Relaxed structures: Fm-3m Au(111) on Fm-3m Na2O(111)

12 cells of Au(111) on 7 of Na2O(111), with [1-21] along [2-31]; the film is strained by +1.4% and +1.4% in the plane and −2.0% along its normal. The learned potential PET-MAD placed the film on the substrate, for up to three pairs of terminations. DFT then relaxed up to 6 Å on each side of the interface, with the rest of the substrate held and the rest of the film rigid, and the same atoms of each slab alone.

The interface (Au60Na84O42), relaxed in r2SCAN+rVV10:
186
Lattice="-1.9308 10.0325 0 -7.723 -6.6883 0 0 0 43.2" pbc="T T F"
Na -5.787 -3.349 6.845
Na -7.717 -0.005 6.845
Na -3.856 -0.005 6.845
Na -9.648 3.339 6.845
Na -5.787 3.339 6.845
Na -1.925 3.339 6.845
Na -3.856 6.683 6.845
O -7.718 -2.231 7.667
O -3.856 -2.231 7.667
O -5.787 1.113 7.667
O -1.926 1.113 7.667
O -7.718 4.457 7.667
O -3.856 4.457 7.667
O -1.926 7.802 7.667
Na -7.717 -4.46 8.474
Na -5.786 -1.116 8.474
Na -1.924 -1.116 8.474
Na -7.717 2.228 8.474
Na -3.855 2.228 8.474
Na -5.786 5.572 8.474
Na -1.925 5.572 8.474
Na -7.723 -2.232 10.05
Na -3.862 -2.232 10.05
Na -5.792 1.112 10.05
Na -1.931 1.112 10.05
Na -7.723 4.456 10.05
Na -3.862 4.456 10.05
Na -1.931 7.8 10.05
O -7.72 -4.46 10.83
O -5.789 -1.116 10.83
O -1.928 -1.116 10.83
O -7.72 2.228 10.83
O -3.859 2.228 10.83
O -5.789 5.572 10.83
O -1.928 5.572 10.83
Na -5.792 -3.344 11.618
Na -7.723 0 11.618
Na -3.861 0 11.618
Na 0 0 11.618
Na -5.792 3.344 11.618
Na -1.931 3.344 11.618
Na -3.861 6.688 11.618
Na -7.723 -4.459 13.194
Na -5.792 -1.115 13.194
Na -1.931 -1.115 13.194
Na -7.723 2.229 13.194
Na -3.861 2.229 13.194
Na -5.792 5.574 13.194
Na -1.931 5.574 13.194
O -5.792 -3.344 13.982
O -7.723 0 13.982
O -3.861 0 13.982
O 0 0 13.982
O -5.792 3.344 13.982
O -1.931 3.344 13.982
O -3.861 6.688 13.982
Na -7.723 -2.229 14.771
Na -3.861 -2.229 14.771
Na -5.792 1.115 14.771
Na -1.931 1.115 14.771
Na -7.723 4.459 14.771
Na -3.861 4.459 14.771
Na -1.931 7.803 14.771
Na -5.792 -3.344 16.347
Na -7.723 0 16.347
Na -3.861 0 16.347
Na 0 0 16.347
Na -5.792 3.344 16.347
Na -1.931 3.344 16.347
Na -3.861 6.688 16.347
O -7.723 -2.229 17.135
O -3.861 -2.229 17.135
O -5.792 1.115 17.135
O -1.931 1.115 17.135
O -7.723 4.459 17.135
O -3.861 4.459 17.135
O -1.931 7.803 17.135
Na -7.723 -4.459 17.924
Na -5.792 -1.115 17.924
Na -1.931 -1.115 17.924
Na -7.723 2.229 17.924
Na -3.861 2.229 17.924
Na -5.792 5.574 17.924
Na -1.931 5.574 17.924
Na -7.724 -2.23 19.509
Na -3.861 -2.231 19.508
Na -5.793 1.113 19.507
Na -1.932 1.114 19.509
Na -7.724 4.458 19.51
Na -3.861 4.457 19.508
Na -1.932 7.801 19.507
O -7.724 -4.46 20.29
O -5.796 -1.113 20.292
O -1.932 -1.119 20.292
O -7.726 2.228 20.291
O -3.86 2.23 20.291
O -5.791 5.574 20.291
O -1.93 5.574 20.294
Na -5.79 -3.341 21.078
Na -7.724 0.005 21.084
Na -3.863 0 21.08
Na -0.008 -0.003 21.078
Na -5.791 3.34 21.078
Na -1.931 3.344 21.081
Na -3.86 6.686 21.084
Na -7.719 -4.459 22.689
Na -5.796 -1.109 22.698
Na -1.944 -1.126 22.7
Na -7.734 2.241 22.694
Na -3.857 2.229 22.704
Na -5.795 5.564 22.69
Na -1.925 5.571 22.696
O -5.795 -3.345 23.412
O -7.733 0.007 23.436
O -3.867 -0.004 23.409
O -0.006 -0.006 23.416
O -5.795 3.348 23.409
O -1.921 3.348 23.421
O -3.861 6.678 23.433
Na -3.89 -2.259 24.329
Na -7.721 -2.232 24.335
Na -5.817 1.143 24.31
Na -1.907 1.097 24.31
Na -7.722 4.469 24.344
Na -3.846 4.473 24.325
Na -1.939 7.796 24.327
Au -8.183 0.161 26.894
Au -1.552 4.136 26.944
Au -3.405 6.4 26.894
Au -7.283 -4.745 26.969
Au -6.225 -2.038 26.988
Au -7.269 2.95 26.974
Au -4.44 3.539 27.039
Au -6.288 5.779 26.963
Au -2.407 9.219 26.957
Au -3.328 -1.402 27.058
Au -5.305 0.729 27.102
Au -2.462 1.389 27.106
Au -5.938 -3.695 29.341
Au -7.88 -1.459 29.309
Au -6.947 1.31 29.349
Au -8.837 3.569 29.333
Au -3.055 4.702 29.325
Au -4.957 6.886 29.332
Au -2.072 7.455 29.286
Au -4.97 -0.934 29.382
Au -2.042 -0.339 29.375
Au -4.031 1.904 29.399
Au -1.101 2.486 29.357
Au -5.975 4.12 29.354
Au -7.53 -3.136 31.658
Au -4.634 -2.578 31.658
Au -6.564 -0.349 31.658
Au -3.668 0.208 31.658
Au -0.772 0.766 31.658
Au -8.495 1.881 31.658
Au -5.599 2.438 31.658
Au -2.703 2.995 31.658
Au -7.53 4.667 31.658
Au -4.634 5.225 31.658
Au -1.738 5.782 31.658
Au -3.668 8.012 31.658
Au -7.203 -4.809 33.977
Au -6.238 -2.022 33.977
Au -3.342 -1.465 33.977
Au -8.169 0.207 33.977
Au -5.273 0.765 33.977
Au -2.377 1.322 33.977
Au -7.203 2.994 33.977
Au -4.307 3.551 33.977
Au -1.411 4.109 33.977
Au -6.238 5.781 33.977
Au -3.342 6.338 33.977
Au -2.377 9.125 33.977
Au -5.917 -3.695 36.349
Au -7.848 -1.466 36.349
Au -4.952 -0.909 36.349
Au -2.055 -0.351 36.349
Au -6.882 1.321 36.349
Au -3.986 1.878 36.349
Au -1.09 2.436 36.349
Au -8.813 3.55 36.349
Au -5.917 4.108 36.349
Au -3.021 4.665 36.349
Au -4.952 6.894 36.349
Au -2.055 7.452 36.349

The strained slab of Fm-3m Au(111) alone (Au60), relaxed in r2SCAN+rVV10:
60
Lattice="-1.9308 10.0325 0 -7.723 -6.6883 0 0 0 22.4" pbc="T T F"
Au -7.241 -4.795 6.51
Au -6.275 -2.014 6.51
Au -3.374 -1.453 6.509
Au -8.207 0.215 6.513
Au -5.312 0.771 6.508
Au -2.414 1.337 6.509
Au -7.242 3.003 6.511
Au -4.352 3.564 6.509
Au -1.453 4.123 6.512
Au -6.276 5.793 6.51
Au -3.38 6.351 6.513
Au -2.411 9.138 6.512
Au -5.956 -3.678 8.88
Au -7.886 -1.45 8.881
Au -4.988 -0.891 8.877
Au -2.096 -0.332 8.879
Au -6.921 1.338 8.88
Au -4.027 1.894 8.876
Au -1.131 2.454 8.878
Au -8.854 3.569 8.88
Au -5.958 4.124 8.88
Au -3.063 4.681 8.88
Au -4.992 6.911 8.88
Au -2.095 7.471 8.882
Au -7.565 -3.116 11.201
Au -4.669 -2.558 11.201
Au -6.6 -0.329 11.201
Au -3.704 0.228 11.201
Au -0.808 0.786 11.201
Au -8.531 1.901 11.201
Au -5.635 2.458 11.201
Au -2.739 3.015 11.201
Au -7.565 4.687 11.201
Au -4.669 5.245 11.201
Au -1.773 5.802 11.201
Au -3.704 8.032 11.201
Au -7.239 -4.789 13.52
Au -6.274 -2.002 13.52
Au -3.378 -1.445 13.52
Au -8.204 0.227 13.52
Au -5.308 0.785 13.52
Au -2.412 1.342 13.52
Au -7.239 3.014 13.52
Au -4.343 3.571 13.52
Au -1.447 4.129 13.52
Au -6.274 5.801 13.52
Au -3.378 6.358 13.52
Au -2.412 9.145 13.52
Au -5.952 -3.675 15.892
Au -7.883 -1.446 15.892
Au -4.987 -0.889 15.892
Au -2.091 -0.331 15.892
Au -6.918 1.341 15.892
Au -4.022 1.898 15.892
Au -1.126 2.456 15.892
Au -8.849 3.57 15.892
Au -5.952 4.128 15.892
Au -3.056 4.685 15.892
Au -4.987 6.914 15.892
Au -2.091 7.472 15.892
